Relaxed point defects in LaCoN2 (P4/nmm)

Each is one defect in a periodic cell, named by the atoms that it adds and removes. Nearby atoms may have rearranged, and its site needn't be the most stable one. Unless it was free, the lattice is the bulk crystal's, which may come from another functional.

Cu in place of one La atom (Co16CuLa15N32, net moment 1.1 μB), relaxed in r2SCAN:
64
Lattice="0.0068 -7.492 -7.4066 7.492 -0.0068 -7.4066 7.492 -0.0068 7.4066" pbc="T T T"
Co 8.395 -6.563 -11.72
N 6.528 -6.594 -11.148
Co 6.577 -4.695 -10.407
La 4.795 -6.569 -8.769
La 12.21 -6.56 -8.756
La 8.417 -2.921 -8.749
N 6.415 -4.513 -8.555
N 10.248 -4.828 -8.524
Cu 9.266 -6.568 -8.055
N 4.78 -6.559 -6.343
N 12.217 -6.557 -6.287
N 8.465 -2.853 -6.308
N 4.631 -2.826 -6.301
N 0.879 -6.566 -6.248
N 8.456 -6.555 -6.242
La 6.559 -4.707 -6.087
La 2.791 -4.703 -6.025
La 10.324 -4.673 -5.984
La 6.567 -0.95 -6.006
Co 4.709 -6.553 -4.396
Co 8.447 -6.558 -4.391
Co 12.187 -6.561 -4.415
Co 4.657 -2.858 -4.403
Co 8.435 -2.821 -4.41
Co 12.171 -2.777 -4.401
N 2.788 -6.566 -3.985
N 0.898 -4.679 -3.89
N 6.546 -2.835 -3.768
N 8.378 -0.959 -3.816
N 6.611 -6.557 -3.73
N 10.319 -6.559 -3.721
N 4.673 -4.73 -3.667
N 8.458 -4.671 -3.74
N 12.166 -4.663 -3.739
N 2.766 -2.846 -3.651
N 10.293 -2.77 -3.655
N 4.644 -0.976 -3.739
Co 2.683 -4.85 -3.009
Co 6.591 -4.69 -3.018
Co 10.304 -4.688 -2.982
Co 2.79 -0.928 -2.987
Co 6.578 -0.921 -3.014
Co 10.222 -0.813 -2.993
La 4.638 -2.85 -1.41
La 12.14 -2.786 -1.378
La 8.41 -2.698 -1.353
La 8.443 -6.567 -1.318
N 6.395 -1.117 -1.158
N 6.581 -4.674 -1.127
N 10.285 -4.718 -1.118
N 14.068 -0.96 -1.129
N 2.785 -0.915 -1.113
N 10.259 -0.803 -1.114
N 4.643 -2.798 1.114
N 8.459 -2.761 1.074
La 6.583 -0.923 1.309
La 6.594 -4.657 1.381
La 10.306 -0.974 1.426
La 2.811 -0.907 1.379
Co 8.436 -2.81 3.03
N 6.589 -2.773 3.644
N 4.69 -0.884 3.736
N 8.445 -0.922 3.668
Co 6.578 -0.939 4.38

Cu in place of one Co atom (Co15CuLa16N32, net moment 2.2 μB), relaxed in r2SCAN:
64
Lattice="0.0068 -7.492 -7.4066 7.492 -0.0068 -7.4066 7.492 -0.0068 7.4066" pbc="T T T"
Cu 8.434 -6.563 -11.788
N 6.479 -6.578 -11.062
Co 6.545 -4.674 -10.405
La 4.691 -6.562 -8.766
La 8.434 -6.563 -8.815
La 12.178 -6.564 -8.766
La 8.433 -2.82 -8.766
N 6.552 -4.681 -8.51
N 10.314 -4.684 -8.508
N 0.942 -6.556 -6.405
N 4.69 -6.559 -6.292
N 8.434 -6.563 -6.303
N 12.178 -6.568 -6.292
N 4.685 -2.814 -6.314
N 8.43 -2.819 -6.292
La 2.785 -4.713 -6.024
La 6.55 -4.678 -6.035
La 10.32 -4.678 -6.04
La 6.585 -0.914 -6.024
Co 4.692 -6.559 -4.378
Co 8.434 -6.563 -4.42
Co 12.177 -6.567 -4.378
Co 4.685 -2.814 -4.409
Co 8.43 -2.821 -4.378
Co 12.177 -2.821 -4.391
N 6.546 -6.565 -3.709
N 10.323 -6.562 -3.709
N 2.898 -6.542 -3.656
N 4.688 -4.676 -3.727
N 8.436 -4.675 -3.709
N 12.176 -4.688 -3.731
N 0.957 -4.601 -3.656
N 2.823 -2.811 -3.727
N 6.547 -2.816 -3.727
N 10.31 -2.821 -3.731
N 4.682 -0.952 -3.727
N 8.413 -1.027 -3.656
Co 2.819 -4.68 -3.006
Co 6.559 -4.688 -3.01
Co 10.308 -4.689 -3.012
Co 10.317 -0.961 -2.998
Co 2.811 -0.94 -3.01
Co 6.552 -0.947 -3.006
La 8.434 -6.563 -1.363
La 4.685 -2.814 -1.357
La 8.429 -2.815 -1.359
La 12.177 -2.821 -1.339
N 6.552 -4.68 -1.113
N 10.313 -4.684 -1.118
N 6.549 -0.95 -1.102
N 10.31 -0.953 -1.104
N 14.041 -0.957 -1.118
N 2.818 -0.947 -1.113
N 4.685 -2.814 1.092
N 8.432 -2.815 1.115
La 6.577 -4.706 1.368
La 6.542 -0.956 1.367
La 10.312 -0.956 1.371
La 2.793 -0.922 1.368
Co 8.432 -2.813 3.029
N 6.552 -2.813 3.676
N 8.426 -0.959 3.698
N 4.686 -0.947 3.676
Co 6.554 -0.945 4.394

Cu in place of one N atom (Co16CuLa16N31), relaxed in r2SCAN:
64
Lattice="0.0068 -7.492 -7.4066 7.492 -0.0068 -7.4066 7.492 -0.0068 7.4066" pbc="T T T"
Co 8.174 -6.569 -11.845
N 6.451 -6.548 -10.985
Co 6.598 -4.675 -10.418
La 4.711 -6.553 -8.778
La 12.197 -6.578 -8.725
La 8.427 -6.548 -8.723
La 8.417 -2.748 -8.735
N 6.587 -4.66 -8.502
N 10.317 -4.664 -8.508
N 0.926 -6.56 -6.296
N 4.716 -6.552 -6.302
N 8.447 -6.55 -6.286
N 12.177 -6.576 -6.287
N 4.703 -2.825 -6.316
N 8.421 -2.801 -6.317
La 2.803 -4.672 -6.086
La 6.625 -4.641 -6.064
La 6.5 -0.985 -6.066
La 10.316 -4.671 -6.034
Co 4.956 -6.558 -4.446
Co 12.17 -6.568 -4.353
Co 4.676 -2.842 -4.385
Co 8.447 -2.786 -4.384
Co 12.193 -2.782 -4.392
Co 8.452 -6.558 -4.348
N 10.32 -2.931 -3.827
N 2.803 -2.694 -3.825
Cu 2.821 -6.555 -3.702
N 10.312 -6.563 -3.702
N 1.046 -4.787 -3.701
N 4.602 -4.773 -3.703
N 8.424 -4.681 -3.701
N 12.17 -4.707 -3.703
N 6.559 -2.816 -3.696
N 4.696 -0.95 -3.697
N 8.514 -0.86 -3.705
N 6.679 -6.573 -3.577
Co 10.308 -4.703 -3.05
Co 2.817 -0.923 -3.057
Co 6.532 -4.702 -3.021
Co 2.817 -4.42 -2.957
Co 10.297 -1.208 -2.965
Co 6.591 -0.926 -3.024
La 8.421 -6.568 -1.369
La 8.387 -2.877 -1.341
La 12.199 -2.877 -1.33
La 4.737 -2.749 -1.344
N 6.548 -4.675 -1.087
N 10.301 -4.695 -1.116
N 6.577 -0.952 -1.086
N 10.298 -0.968 -1.107
N 14.03 -0.973 -1.092
N 2.824 -0.93 -1.117
N 4.719 -2.786 1.098
N 8.407 -2.838 1.096
La 6.502 -4.669 1.33
La 6.625 -0.959 1.327
La 2.828 -0.948 1.318
La 10.299 -0.962 1.371
Co 8.424 -2.848 3.017
N 6.564 -2.809 3.708
N 8.457 -0.917 3.709
N 4.581 -0.835 3.708
Co 6.526 -0.949 4.391
